Relaxed point defects in AlGa3N4 (Pmn21)

Each is one defect in a periodic cell, named by the atoms that it adds and removes. Nearby atoms may have rearranged, and its site needn't be the most stable one. Unless it was free, the lattice is the bulk crystal's, which may come from another functional.

One N vacancy (Al8Ga24N31, charge +3), loosely relaxed in r2SCAN:
63
Lattice="6.3244 5.4767 -5.1396 6.3244 -5.4767 -5.1396 -6.3244 5.4767 -5.1396" pbc="T T T"
N 6.325 4.561 -13.532
Ga 4.738 3.698 -12.842
Ga 7.913 3.699 -12.842
N 3.161 0.928 -10.959
N 9.491 0.928 -10.959
N 3.161 6.402 -10.964
N 6.326 0.871 -10.871
N 1.567 3.66 -10.899
N 4.778 3.675 -10.894
N 7.872 3.675 -10.894
N 1.544 9.152 -10.894
Ga 1.573 1.814 -10.291
Ga 4.709 1.844 -10.263
Ga 7.942 1.845 -10.263
Ga 3.168 4.583 -10.293
Al 6.325 4.56 -10.286
Ga 1.589 7.311 -10.295
Al 0.001 10.044 -10.278
N 6.325 4.572 -8.403
N 3.163 -0.868 -8.334
N 6.326 -0.922 -8.346
N 9.488 -0.868 -8.333
N -1.614 1.792 -8.327
N 1.615 1.793 -8.327
N 4.7 1.819 -8.321
N 7.951 1.819 -8.322
N 3.159 4.622 -8.332
N -1.621 7.285 -8.331
N 1.623 7.285 -8.332
Ga 4.704 -1.858 -7.759
Ga 7.947 -1.858 -7.758
Ga 6.325 0.956 -7.757
Ga 0.001 0.892 -7.688
Al 3.188 0.889 -7.706
Al 9.463 0.889 -7.706
Ga 4.787 3.662 -7.703
Ga 7.862 3.662 -7.703
Al -3.16 6.395 -7.695
Al 3.162 6.396 -7.695
Ga -1.895 3.477 -7.57
Ga 1.895 3.477 -7.57
Ga 0.001 6.747 -7.573
N 4.76 -1.817 -5.76
N 0.001 0.862 -5.751
N 3.166 0.925 -5.825
N 6.326 0.895 -5.762
N 4.782 3.675 -5.754
N 6.326 -4.609 -5.747
Al 6.325 -0.912 -5.686
N -1.544 3.671 -5.732
N 1.546 3.671 -5.731
Ga 4.754 -3.662 -5.151
Ga 3.158 -0.894 -5.155
Ga 4.737 1.834 -5.155
Ga -1.573 1.784 -5.121
Ga 1.575 1.784 -5.12
Ga -3.193 4.599 -5.132
Al 0.001 4.565 -5.126
Ga 3.195 4.6 -5.132
N 3.165 -0.855 -3.193
N -1.622 1.789 -3.182
N 1.624 1.788 -3.181
Ga 0.001 0.905 -2.557

One N vacancy (Al8Ga24N31, charge -3), loosely relaxed in r2SCAN:
63
Lattice="6.3244 5.4767 -5.1396 6.3244 -5.4767 -5.1396 -6.3244 5.4767 -5.1396" pbc="T T T"
N 6.25 4.454 -13.566
Ga 7.878 3.709 -12.872
Ga 4.723 3.604 -12.85
Al 3.201 6.387 -12.847
N 3.236 0.866 -11.087
N 3.144 6.418 -10.97
N 6.327 0.877 -10.897
N 9.501 0.952 -10.945
N 1.544 3.673 -10.935
N 4.763 3.651 -10.894
N 7.85 3.674 -10.898
N 1.542 9.146 -10.895
Ga 4.709 1.802 -10.282
Ga 7.904 1.828 -10.278
Al 0.03 4.539 -10.273
Al 6.295 4.545 -10.258
Ga 3.141 4.572 -10.273
Ga 1.571 7.305 -10.269
Ga 1.679 1.762 -10.12
N 6.3 -0.9 -8.385
N 0.078 4.5 -8.385
N 6.334 4.521 -8.378
N 3.239 4.752 -8.353
N -1.608 7.231 -8.361
N 9.492 -0.869 -8.304
N 3.129 -0.795 -8.334
N -1.568 1.778 -8.313
N 4.681 1.791 -8.333
N 7.955 1.788 -8.318
N 1.622 7.302 -8.31
Al 2.831 1.136 -7.811
Ga 7.892 -1.837 -7.73
Ga 4.705 -1.746 -7.7
Ga 0.226 0.885 -7.699
Ga 6.293 0.913 -7.708
Ga 1.76 3.463 -7.69
Ga -1.529 3.625 -7.716
Ga 4.694 3.645 -7.731
Ga 7.919 3.643 -7.709
Ga 0.024 6.337 -7.718
Al 3.182 6.454 -7.692
N 3.138 0.928 -5.852
N 6.32 -4.626 -5.803
N -1.543 3.673 -5.751
N 4.766 3.673 -5.769
N 4.785 -1.79 -5.743
N 6.324 0.86 -5.747
N -0.079 0.833 -5.628
N 1.536 3.747 -5.64
Ga 3.153 -0.882 -5.175
Ga 1.538 1.842 -5.217
Ga 4.715 1.816 -5.181
Ga 4.795 -3.654 -5.128
Ga -1.603 1.829 -5.112
Ga -3.165 4.603 -5.144
Al -0.012 4.583 -5.127
Ga 3.163 4.592 -5.123
Al 6.313 4.57 -5.148
N 3.179 -0.906 -3.215
N 1.622 1.795 -3.222
N -1.621 1.885 -3.155
Ga -0.002 0.909 -2.596
Al 3.165 0.885 -2.641

One N vacancy (Al8Ga24N31, charge +1), loosely relaxed in r2SCAN:
63
Lattice="6.3244 5.4767 -5.1396 6.3244 -5.4767 -5.1396 -6.3244 5.4767 -5.1396" pbc="T T T"
N 6.325 4.553 -13.538
Al 3.168 6.404 -12.85
Ga 4.754 3.653 -12.845
Ga 7.896 3.653 -12.845
N 3.159 0.927 -10.963
N 9.493 0.927 -10.963
N 3.166 6.403 -10.966
N 6.325 0.857 -10.89
N 1.553 3.671 -10.881
N 4.782 3.669 -10.89
N 7.868 3.67 -10.89
N 1.547 9.147 -10.892
Ga 1.577 1.815 -10.281
Ga 4.738 1.825 -10.28
Ga 7.913 1.825 -10.281
Ga 3.175 4.583 -10.285
Al 6.325 4.559 -10.279
Ga 1.592 7.306 -10.282
N 6.325 -0.918 -8.378
N 6.325 4.558 -8.39
N 3.147 -0.86 -8.324
N 9.503 -0.86 -8.324
N -1.599 1.826 -8.323
N 1.6 1.826 -8.323
N 4.704 1.807 -8.323
N 7.946 1.807 -8.324
N 3.141 4.619 -8.327
N -1.607 7.262 -8.324
N 1.609 7.263 -8.325
Ga 4.731 -1.82 -7.724
Ga 7.919 -1.82 -7.723
Ga 0.001 0.894 -7.704
Al 3.158 0.927 -7.71
Ga 6.325 0.916 -7.723
Ga -1.57 3.665 -7.698
Ga 1.571 3.665 -7.698
Ga 4.738 3.652 -7.706
Ga 7.912 3.652 -7.706
Al -3.163 6.397 -7.707
Ga 0.001 6.377 -7.694
Al 3.165 6.398 -7.707
N 6.326 -4.612 -5.756
N 0.001 0.86 -5.752
N 3.16 0.927 -5.826
N 4.779 3.671 -5.752
N 4.773 -1.806 -5.742
N 6.326 0.875 -5.741
N -1.536 3.679 -5.75
N 1.538 3.679 -5.749
Al 6.325 -0.914 -5.296
Ga 4.75 -3.662 -5.142
Ga 3.151 -0.893 -5.146
Ga -1.574 1.82 -5.144
Ga 1.576 1.82 -5.144
Ga 4.734 1.829 -5.141
Ga -3.167 4.581 -5.144
Al 0.001 4.563 -5.123
Ga 3.17 4.581 -5.144
Al 6.326 4.561 -5.146
N 3.185 -0.857 -3.188
N -1.62 1.809 -3.186
N 1.622 1.809 -3.186
Ga 0.001 0.907 -2.572

One N vacancy (Al8Ga24N31, charge -1), loosely relaxed in r2SCAN:
63
Lattice="6.3244 5.4767 -5.1396 6.3244 -5.4767 -5.1396 -6.3244 5.4767 -5.1396" pbc="T T T"
N 6.325 4.39 -13.67
Ga 4.745 3.627 -12.88
Ga 7.904 3.627 -12.88
Al 3.213 6.4 -12.827
N 1.559 9.14 -10.951
N 3.155 0.924 -10.947
N 6.324 0.882 -10.892
N 9.495 0.926 -10.949
N 4.763 3.645 -10.915
N 7.885 3.647 -10.915
N 1.546 3.694 -10.866
N 3.286 6.435 -10.932
Al 6.323 4.607 -10.465
Ga 1.56 1.818 -10.261
Ga 4.735 1.815 -10.266
Ga 7.913 1.815 -10.268
Al 0 4.574 -10.262
Ga 3.182 4.598 -10.282
Ga 1.63 7.305 -10.29
N 6.324 4.597 -8.511
N 6.324 -0.913 -8.386
N 0 4.557 -8.385
N 3.155 -0.856 -8.32
N 9.494 -0.857 -8.32
N -1.575 1.783 -8.311
N 1.573 1.783 -8.309
N 4.692 1.795 -8.306
N 7.956 1.795 -8.307
N 3.154 4.61 -8.33
N -1.63 7.251 -8.333
N 1.63 7.251 -8.333
Ga 4.749 3.668 -7.766
Ga 7.9 3.667 -7.766
Ga 4.735 -1.803 -7.683
Ga 7.914 -1.803 -7.682
Al 3.111 0.923 -7.687
Ga 6.324 0.908 -7.698
Ga -1.573 3.63 -7.71
Ga 1.573 3.63 -7.709
Al -3.16 6.384 -7.695
Ga 0 6.379 -7.718
Al 3.161 6.384 -7.696
Ga -0.002 0.682 -7.586
N 6.325 -4.63 -5.768
N 3.038 0.959 -5.792
N -1.548 3.722 -5.76
N 1.549 3.723 -5.759
N 4.765 3.663 -5.812
N 4.779 -1.783 -5.727
N 6.325 0.877 -5.743
Ga 4.695 1.829 -5.15
Al 6.325 4.524 -5.214
Ga 4.765 -3.658 -5.122
Ga 3.142 -0.878 -5.143
Ga -1.343 1.887 -5.057
Ga 1.346 1.888 -5.056
Ga -3.171 4.575 -5.145
Al 0 4.581 -5.14
Ga 3.172 4.577 -5.145
N 3.17 -0.867 -3.191
N -1.643 1.829 -3.096
N 1.644 1.829 -3.095
Ga 0.001 0.924 -2.579

One N vacancy (Al8Ga24N31, charge +2, atomic moments summing to 0.5 μB), loosely relaxed in r2SCAN:
63
Lattice="6.3244 5.4767 -5.1396 6.3244 -5.4767 -5.1396 -6.3244 5.4767 -5.1396" pbc="T T T"
N 6.325 4.556 -13.536
Ga 4.748 3.674 -12.843
Ga 7.902 3.674 -12.843
N 3.16 0.927 -10.961
N 9.491 0.927 -10.961
N 3.164 6.402 -10.965
N 6.325 0.865 -10.877
N 1.562 3.665 -10.89
N 4.781 3.671 -10.892
N 7.87 3.671 -10.891
N 1.546 9.15 -10.893
Ga 1.575 1.812 -10.287
Ga 4.724 1.835 -10.271
Ga 7.927 1.835 -10.271
Ga 3.175 4.584 -10.29
Al 6.325 4.559 -10.282
Ga 1.593 7.31 -10.288
N 6.325 -0.92 -8.367
N 6.325 4.564 -8.396
N 3.155 -0.864 -8.326
N 9.496 -0.864 -8.327
N -1.606 1.809 -8.326
N 1.608 1.808 -8.326
N 4.704 1.811 -8.322
N 7.946 1.811 -8.322
N 3.154 4.622 -8.33
N -1.616 7.274 -8.328
N 1.618 7.274 -8.328
Ga 4.721 -1.837 -7.743
Ga 7.93 -1.836 -7.742
Ga 0.001 0.89 -7.697
Al 3.173 0.911 -7.707
Ga 6.325 0.931 -7.741
Al 9.478 0.911 -7.707
Ga 4.761 3.655 -7.704
Ga 7.889 3.655 -7.704
Al -3.165 6.397 -7.702
Al 3.166 6.397 -7.702
Ga -1.718 3.58 -7.64
Ga 1.719 3.58 -7.641
Ga 0.001 6.545 -7.639
N 6.326 -4.611 -5.753
N 4.764 -1.812 -5.751
N 0.001 0.861 -5.752
N 3.163 0.925 -5.825
N 4.78 3.673 -5.753
N 6.325 0.888 -5.75
N -1.541 3.676 -5.737
N 1.543 3.676 -5.737
Al 6.325 -0.912 -5.479
Ga 3.151 -0.893 -5.15
Ga 4.752 -3.665 -5.147
Ga -1.574 1.803 -5.134
Ga 1.576 1.803 -5.134
Ga 4.733 1.833 -5.148
Ga -3.182 4.59 -5.137
Al 0.001 4.564 -5.125
Ga 3.183 4.59 -5.137
Al 6.325 4.563 -5.143
N 3.172 -0.855 -3.191
N -1.62 1.801 -3.184
N 1.622 1.801 -3.184
Ga 0.001 0.906 -2.566

One N vacancy (Al8Ga24N31, charge -2, atomic moments summing to 0.6 μB), loosely relaxed in r2SCAN:
63
Lattice="6.3244 5.4767 -5.1396 6.3244 -5.4767 -5.1396 -6.3244 5.4767 -5.1396" pbc="T T T"
N 6.324 4.417 -13.674
Ga 4.759 3.658 -12.86
Ga 7.89 3.657 -12.861
Al 3.185 6.404 -12.845
N 3.143 6.419 -10.964
N 3.191 0.913 -10.944
N 6.325 0.851 -10.886
N 9.458 0.91 -10.945
N 1.543 3.688 -10.867
N 4.8 3.699 -10.902
N 7.854 3.694 -10.903
N 1.558 9.155 -10.942
Al 6.332 4.839 -10.422
Ga 1.575 1.813 -10.283
Ga 7.889 1.848 -10.278
Ga 4.762 1.851 -10.279
Al 0 4.569 -10.26
Ga 3.178 4.603 -10.286
Ga 1.589 7.319 -10.28
N 6.324 4.594 -8.458
N 6.324 -0.916 -8.383
N 0 4.552 -8.378
N 3.157 -0.855 -8.326
N 9.491 -0.855 -8.325
N -1.607 1.791 -8.344
N 1.605 1.789 -8.343
N 4.708 1.809 -8.325
N 7.941 1.809 -8.324
N 3.148 4.616 -8.323
N -1.615 7.27 -8.319
N 1.615 7.27 -8.32
Ga 4.753 3.677 -7.761
Ga 7.896 3.678 -7.761
Ga 4.729 -1.805 -7.683
Ga 7.919 -1.805 -7.683
Al 3.139 0.928 -7.706
Ga 6.324 0.91 -7.702
Ga -1.577 3.614 -7.705
Ga 1.575 3.613 -7.703
Al -3.145 6.392 -7.687
Ga 0 6.375 -7.706
Al 3.145 6.391 -7.687
Ga -0.001 0.729 -7.582
N 6.324 -4.616 -5.779
N 3.185 0.943 -5.826
N 4.765 3.677 -5.802
N 4.782 -1.789 -5.728
N 6.326 0.871 -5.743
N -1.533 3.633 -5.745
N 1.53 3.626 -5.743
Al 6.324 4.548 -5.216
Ga 4.748 -3.665 -5.144
Ga 3.148 -0.873 -5.147
Ga -1.436 1.718 -5.085
Ga 1.433 1.707 -5.082
Ga 4.738 1.842 -5.14
Al -0.001 4.53 -5.136
Ga 3.142 4.548 -5.143
Ga -3.144 4.551 -5.144
N 3.176 -0.859 -3.184
N -1.667 1.839 -3.075
N 1.666 1.84 -3.075
Ga 0 0.939 -2.608

One Ga vacancy (Al8Ga23N32, charge -3), relaxed in r2SCAN:
63
Lattice="6.3244 5.4767 -5.1396 6.3244 -5.4767 -5.1396 -6.3244 5.4767 -5.1396" pbc="T T T"
N 6.326 4.369 -13.61
Ga 4.784 3.691 -12.858
Ga 7.867 3.691 -12.858
Al 3.191 6.408 -12.862
N 3.163 0.915 -10.969
N 9.491 0.915 -10.97
N 3.153 6.4 -10.966
N 6.327 0.864 -10.892
N 1.538 3.685 -10.902
N 4.776 3.662 -10.882
N 7.877 3.662 -10.882
N 1.56 9.143 -10.908
Ga 4.733 1.819 -10.273
Ga 7.921 1.819 -10.274
Al 0.002 4.562 -10.276
Ga 3.162 4.578 -10.275
Al 6.326 4.582 -10.287
Ga 1.59 7.309 -10.26
Al 0.002 10.038 -10.258
Ga 1.561 1.813 -10.218
N 6.327 -0.925 -8.4
N -1.769 1.896 -8.373
N 1.773 1.896 -8.373
N 6.327 4.513 -8.377
N 0.001 4.571 -8.396
N 3.168 -0.863 -8.322
N 9.484 -0.862 -8.322
N 4.735 1.782 -8.317
N 7.918 1.782 -8.317
N 3.183 4.641 -8.325
N -1.634 7.264 -8.309
N 1.639 7.264 -8.31
Ga 4.737 -1.825 -7.71
Ga 7.916 -1.825 -7.71
Al 3.137 0.931 -7.722
Ga 6.327 0.894 -7.697
Ga -1.578 3.618 -7.729
Ga 1.581 3.618 -7.73
Ga 4.734 3.638 -7.718
Ga 7.919 3.638 -7.717
Ga 0.002 6.389 -7.715
Al 3.179 6.4 -7.706
N 6.326 -4.62 -5.785
N 4.79 -1.792 -5.762
N 3.175 0.924 -5.826
N -1.543 3.685 -5.755
N 1.547 3.684 -5.756
N 4.768 3.665 -5.769
N 6.326 0.871 -5.737
N 0.002 0.85 -5.559
Ga -1.539 1.802 -5.189
Ga 1.542 1.802 -5.188
Ga 4.767 -3.664 -5.078
Ga 3.167 -0.899 -5.135
Ga 4.738 1.832 -5.12
Ga -3.16 4.575 -5.14
Al 0.002 4.556 -5.15
Ga 3.164 4.576 -5.141
N 3.145 -0.835 -3.185
N -1.629 1.825 -3.18
N 1.633 1.824 -3.179
Ga 0.002 0.899 -2.619
Al 3.15 0.924 -2.566

One Ga vacancy (Al8Ga23N32, charge -2, atomic moments summing to 0.7 μB), loosely relaxed in r2SCAN:
63
Lattice="6.3244 5.4767 -5.1396 6.3244 -5.4767 -5.1396 -6.3244 5.4767 -5.1396" pbc="T T T"
N 6.327 4.385 -13.599
Ga 4.774 3.684 -12.848
Ga 7.879 3.683 -12.848
Al 3.184 6.389 -12.848
N 3.164 0.915 -10.969
N 9.49 0.915 -10.967
N 3.156 6.4 -10.962
N 6.327 0.861 -10.889
N 1.541 3.685 -10.9
N 4.776 3.661 -10.881
N 7.877 3.661 -10.881
N 1.557 9.144 -10.904
Ga 1.566 1.818 -10.256
Ga 4.737 1.818 -10.276
Ga 7.917 1.818 -10.276
Al 0.002 4.565 -10.279
Ga 3.165 4.577 -10.275
Al 6.326 4.577 -10.289
Ga 1.589 7.308 -10.262
Al 0.002 10.041 -10.269
N 6.326 -0.924 -8.396
N -1.769 1.903 -8.386
N 1.773 1.902 -8.388
N 6.327 4.517 -8.38
N 0.002 4.57 -8.396
N 3.165 -0.866 -8.321
N 9.488 -0.866 -8.321
N 4.721 1.789 -8.318
N 7.932 1.789 -8.318
N 3.175 4.632 -8.322
N -1.628 7.269 -8.311
N 1.633 7.269 -8.311
Ga 4.739 -1.826 -7.711
Ga 7.914 -1.826 -7.712
Al 3.144 0.913 -7.709
Ga 6.327 0.895 -7.698
Ga -1.573 3.641 -7.715
Ga 1.576 3.639 -7.716
Ga 4.738 3.643 -7.714
Ga 7.915 3.643 -7.714
Ga 0.002 6.39 -7.711
Al 3.175 6.399 -7.707
N 6.327 -4.617 -5.78
N 4.788 -1.792 -5.76
N 3.171 0.923 -5.823
N -1.543 3.68 -5.752
N 1.547 3.68 -5.753
N 4.772 3.667 -5.764
N 6.326 0.871 -5.74
N 0.001 0.849 -5.584
Ga -1.542 1.802 -5.18
Ga 1.544 1.802 -5.181
Ga 4.765 -3.66 -5.115
Ga 3.164 -0.899 -5.136
Ga 4.739 1.831 -5.123
Ga -3.16 4.573 -5.139
Al 0.002 4.554 -5.144
Ga 3.165 4.573 -5.139
N 3.152 -0.845 -3.183
N -1.627 1.819 -3.178
N 1.63 1.819 -3.179
Ga 0.002 0.896 -2.618
Al 3.154 0.923 -2.569

One Al vacancy (Al7Ga24N32, charge -3), relaxed in r2SCAN:
63
Lattice="6.3244 5.4767 -5.1396 6.3244 -5.4767 -5.1396 -6.3244 5.4767 -5.1396" pbc="T T T"
N 6.326 4.552 -13.54
Ga 4.732 3.659 -12.844
Ga 7.921 3.659 -12.844
N 3.185 0.895 -10.971
N 9.468 0.895 -10.971
N 1.702 3.578 -10.952
N 3.167 6.403 -10.971
N 6.326 0.89 -10.878
N 4.808 3.689 -10.893
N 7.845 3.689 -10.893
N 1.564 9.176 -10.887
Ga 4.743 1.837 -10.293
Ga 7.91 1.837 -10.293
Ga 1.584 1.856 -10.297
Ga 3.121 4.561 -10.293
Al 6.326 4.566 -10.278
Ga 1.55 7.278 -10.293
N 6.326 -0.923 -8.427
N 6.326 4.547 -8.39
N 3.163 -0.851 -8.333
N 9.49 -0.851 -8.333
N -1.619 1.794 -8.325
N 1.622 1.794 -8.324
N 4.693 1.812 -8.342
N 7.96 1.812 -8.343
N 3.173 4.616 -8.325
N -1.627 7.295 -8.321
N 1.631 7.295 -8.321
N 0.002 4.561 -8.205
Ga 4.76 -1.817 -7.664
Ga 7.894 -1.816 -7.664
Ga 0.002 0.909 -7.725
Al 3.166 0.918 -7.716
Ga 6.326 0.889 -7.673
Al 9.487 0.919 -7.716
Ga 4.736 3.647 -7.7
Ga 7.917 3.647 -7.7
Ga -1.55 3.672 -7.745
Ga 1.554 3.671 -7.745
Ga 0.002 6.351 -7.737
Al 3.163 6.392 -7.711
N 6.327 -4.624 -5.752
N 4.626 -1.899 -5.813
N 0.002 0.862 -5.761
N 3.161 0.926 -5.831
N 6.326 1.052 -5.823
N -1.555 3.649 -5.742
N 1.559 3.65 -5.741
N 4.764 3.699 -5.747
Ga 4.745 -3.622 -5.157
Ga 3.206 -0.916 -5.153
Ga 4.777 1.801 -5.153
Al 0.002 4.56 -5.184
Ga -1.586 1.818 -5.143
Ga 1.59 1.818 -5.143
Ga -3.146 4.572 -5.139
Ga 3.15 4.572 -5.138
Al 6.327 4.556 -5.149
N 3.155 -0.86 -3.186
N -1.611 1.787 -3.197
N 1.615 1.788 -3.197
Ga 0.002 0.902 -2.564
Al 3.165 0.916 -2.571

One Al vacancy (Al7Ga24N32, charge -2, atomic moments summing to 0.7 μB), loosely relaxed in r2SCAN:
63
Lattice="6.3244 5.4767 -5.1396 6.3244 -5.4767 -5.1396 -6.3244 5.4767 -5.1396" pbc="T T T"
N 6.326 4.553 -13.537
Ga 4.734 3.66 -12.846
Ga 7.918 3.66 -12.847
N 3.179 0.903 -10.968
N 9.475 0.904 -10.968
N 1.704 3.57 -10.96
N 3.165 6.405 -10.969
N 6.326 0.888 -10.883
N 4.796 3.685 -10.892
N 7.856 3.685 -10.892
N 1.56 9.169 -10.889
Ga 1.577 1.833 -10.286
Ga 4.745 1.833 -10.288
Ga 7.908 1.833 -10.288
Ga 3.13 4.577 -10.282
Al 6.326 4.566 -10.277
Ga 1.565 7.286 -10.281
N 6.326 -0.921 -8.424
N 6.326 4.547 -8.391
N 3.164 -0.853 -8.332
N 9.488 -0.853 -8.33
N -1.618 1.797 -8.323
N 1.622 1.796 -8.323
N 4.697 1.811 -8.336
N 7.955 1.811 -8.337
N 3.17 4.616 -8.323
N -1.624 7.295 -8.318
N 1.628 7.295 -8.318
N 0.004 4.563 -8.225
Ga 4.759 -1.819 -7.694
Ga 7.893 -1.819 -7.692
Ga 0.002 0.907 -7.719
Al 3.167 0.919 -7.715
Ga 6.326 0.888 -7.686
Al 9.486 0.919 -7.715
Ga 4.738 3.649 -7.703
Ga 7.915 3.649 -7.703
Ga -1.556 3.668 -7.743
Ga 1.562 3.667 -7.741
Al -3.158 6.393 -7.711
Ga 0.002 6.36 -7.734
Al 3.162 6.393 -7.711
N 6.327 -4.627 -5.755
N 4.626 -1.905 -5.823
N 0.002 0.861 -5.76
N 3.162 0.928 -5.83
N 6.325 1.051 -5.815
N -1.552 3.656 -5.746
N 1.557 3.656 -5.745
N 4.768 3.693 -5.749
Al 0.002 4.562 -5.183
Ga 4.752 -3.642 -5.147
Ga 3.198 -0.9 -5.144
Ga -1.582 1.82 -5.145
Ga 1.586 1.819 -5.144
Ga 4.761 1.81 -5.141
Ga -3.149 4.572 -5.141
Ga 3.153 4.573 -5.139
Al 6.326 4.553 -5.146
N 3.158 -0.861 -3.184
N -1.613 1.79 -3.196
N 1.617 1.79 -3.195
Ga 0.002 0.9 -2.569

One interstitial N atom (Al8Ga24N33, charge +1, atomic moments summing to 1.5 μB), loosely relaxed in r2SCAN:
65
Lattice="6.3244 5.4767 -5.1396 6.3244 -5.4767 -5.1396 -6.3244 5.4767 -5.1396" pbc="T T T"
N 6.323 5.078 -13.907
N 6.339 4.005 -13.195
Al 3.187 6.412 -12.856
Ga 4.528 3.481 -12.721
Ga 8.149 3.485 -12.725
N 3.159 0.939 -10.968
N 9.513 0.939 -10.967
N 3.178 6.423 -10.98
N 6.336 0.887 -10.905
N 1.557 3.717 -10.913
N 1.555 9.164 -10.93
N 4.755 3.664 -10.832
N 7.918 3.665 -10.835
Ga 4.75 1.801 -10.255
Ga 7.922 1.802 -10.255
Ga 1.589 1.873 -10.312
Al 0.013 4.59 -10.287
Ga 3.152 4.617 -10.267
Al 6.337 4.565 -10.314
Ga 1.592 7.322 -10.294
N 6.337 -0.894 -8.414
N 0.012 4.574 -8.403
N 6.336 4.575 -8.412
N 3.16 -0.851 -8.33
N 9.516 -0.853 -8.325
N 4.721 1.793 -8.318
N 7.953 1.792 -8.318
N -1.641 1.897 -8.346
N 1.664 1.894 -8.347
N 3.198 4.63 -8.329
N -1.646 7.216 -8.337
N 1.672 7.217 -8.336
Ga 4.749 3.644 -7.757
Ga 7.924 3.644 -7.759
Ga 4.779 -1.79 -7.725
Ga 7.896 -1.791 -7.727
Al 3.162 0.936 -7.717
Ga 6.337 0.911 -7.697
Ga 0.011 1.218 -7.675
Ga -1.593 3.732 -7.713
Ga 1.616 3.731 -7.713
Ga 0.014 6.389 -7.718
Al 3.219 6.377 -7.714
N 6.336 -4.492 -5.883
N 4.793 -1.759 -5.773
N 0.013 0.886 -5.782
N 3.172 0.948 -5.841
N -1.537 3.707 -5.762
N 1.564 3.707 -5.761
N 4.793 3.688 -5.789
N 6.338 0.891 -5.748
Al 6.336 4.663 -5.463
Ga 4.758 -3.603 -5.171
Ga 4.759 1.845 -5.154
Ga -1.587 1.859 -5.16
Ga 1.612 1.859 -5.159
Ga -3.17 4.591 -5.152
Al 0.013 4.585 -5.157
Ga 3.196 -0.859 -5.131
Ga 3.195 4.593 -5.147
N 3.149 -0.847 -3.193
N -1.617 1.846 -3.219
N 1.641 1.845 -3.218
Ga 0.011 0.966 -2.668
Al 3.13 0.899 -2.575

One interstitial N atom (Al8Ga24N33, charge +3), loosely relaxed in r2SCAN:
65
Lattice="6.3244 5.4767 -5.1396 6.3244 -5.4767 -5.1396 -6.3244 5.4767 -5.1396" pbc="T T T"
N 6.325 4.565 -13.525
Ga 4.747 3.702 -12.828
Ga 7.903 3.702 -12.828
Al 3.145 6.369 -12.829
N 9.492 0.924 -10.95
N 1.6 3.635 -10.974
N 3.159 0.924 -10.95
N 4.779 3.678 -10.881
N 7.872 3.677 -10.881
N 3.15 6.395 -10.946
N 1.544 9.15 -10.884
N 6.326 0.877 -10.795
Ga 1.574 1.823 -10.279
Ga 3.155 4.571 -10.281
Al 6.326 4.558 -10.274
Ga 1.577 7.307 -10.277
Al 0.001 10.041 -10.269
Ga 4.693 1.853 -10.247
Ga 7.958 1.852 -10.246
N -0.002 4.553 -9.25
N 6.326 4.566 -8.391
N 3.138 -0.854 -8.329
N 9.512 -0.853 -8.329
N -1.62 1.798 -8.306
N 1.623 1.797 -8.306
N 4.674 1.839 -8.315
N 7.976 1.839 -8.315
N 3.146 4.607 -8.31
N -1.612 7.294 -8.305
N 1.615 7.294 -8.305
N 6.326 -0.928 -8.213
N 0.002 4.575 -8.11
Ga 4.631 -1.905 -7.803
Ga 8.02 -1.906 -7.803
Ga 6.325 1.038 -7.802
Ga 0.001 0.895 -7.685
Al 3.181 0.891 -7.689
Ga 4.777 3.68 -7.692
Ga 7.874 3.68 -7.692
Al -3.146 6.381 -7.683
Al 3.148 6.38 -7.683
Ga -1.892 3.468 -7.5
Ga 1.891 3.469 -7.501
Ga 0.001 6.757 -7.503
Al 6.325 -0.92 -6.01
N 4.726 -1.843 -5.836
N 3.177 0.918 -5.806
N 6.325 0.926 -5.829
N 6.326 -4.607 -5.727
N 0.001 0.857 -5.747
N -1.546 3.662 -5.654
N 1.549 3.662 -5.654
N 4.783 3.674 -5.745
Ga 4.753 -3.654 -5.139
Ga 3.172 -0.906 -5.141
Ga -1.576 1.758 -5.107
Ga 1.579 1.758 -5.107
Ga 4.749 1.83 -5.137
Ga -3.206 4.604 -5.117
Al 0.002 4.562 -5.051
Ga 3.208 4.604 -5.116
N 3.181 -0.869 -3.171
N -1.627 1.746 -3.181
N 1.629 1.746 -3.18
Ga 0.001 0.891 -2.536

One interstitial N atom (Al8Ga24N33, charge -1), relaxed in r2SCAN:
65
Lattice="6.3244 5.4767 -5.1396 6.3244 -5.4767 -5.1396 -6.3244 5.4767 -5.1396" pbc="T T T"
N 6.298 4.585 -13.575
Ga 4.727 3.643 -12.948
Ga 7.871 3.707 -12.863
N 3.132 0.915 -11.06
N 9.454 0.955 -10.971
N 4.752 3.731 -10.997
N 3.16 6.439 -10.992
N 6.281 0.88 -10.915
N 1.548 3.64 -10.895
N 7.826 3.683 -10.905
N 1.511 9.16 -10.912
Ga 4.692 1.879 -10.409
Ga 1.587 1.799 -10.277
Ga 7.859 1.839 -10.3
Ga 3.139 4.609 -10.317
Al 6.285 4.585 -10.318
Al 0.01 4.512 -10.236
Ga 1.604 7.329 -10.241
N 4.288 2.203 -8.593
N 6.383 -1.006 -8.43
N 3.126 -0.841 -8.365
N -1.636 1.823 -8.352
N -0.034 4.537 -8.366
N 6.305 4.6 -8.43
N 3.053 4.755 -8.371
N -1.639 7.284 -8.448
N 9.464 -0.846 -8.347
N 1.542 1.796 -8.324
N 7.978 1.817 -8.35
N 1.585 7.35 -8.299
Ga 4.656 3.849 -7.761
Ga -0.041 6.398 -7.778
Ga 7.935 -1.876 -7.712
Ga 4.732 -1.746 -7.727
Ga -0.046 0.918 -7.72
Al 3.127 0.931 -7.691
Al 9.507 0.932 -7.734
Ga -1.615 3.655 -7.708
Ga 1.572 3.654 -7.734
Ga 7.859 3.657 -7.724
Al 3.114 6.477 -7.707
Ga 6.59 0.727 -7.591
N 4.923 1.388 -7.525
N 6.303 -4.591 -5.773
N 4.763 -1.775 -5.764
N -0.055 0.888 -5.765
N 3.015 0.9 -5.788
N -1.568 3.688 -5.755
N 1.526 3.688 -5.782
N 4.74 3.744 -5.81
N 6.473 0.774 -5.624
Ga 4.758 1.784 -5.458
Ga 4.723 -3.631 -5.165
Ga -3.189 4.602 -5.176
Al -0.013 4.574 -5.166
Ga 3.129 4.596 -5.16
Al 6.291 4.581 -5.176
Ga 3.121 -0.895 -5.145
Ga -1.605 1.848 -5.132
Ga 1.519 1.844 -5.142
N 3.132 -0.889 -3.197
N -1.647 1.85 -3.178
N 1.596 1.793 -3.202
Al 3.157 0.909 -2.667
Ga -0.021 0.941 -2.581
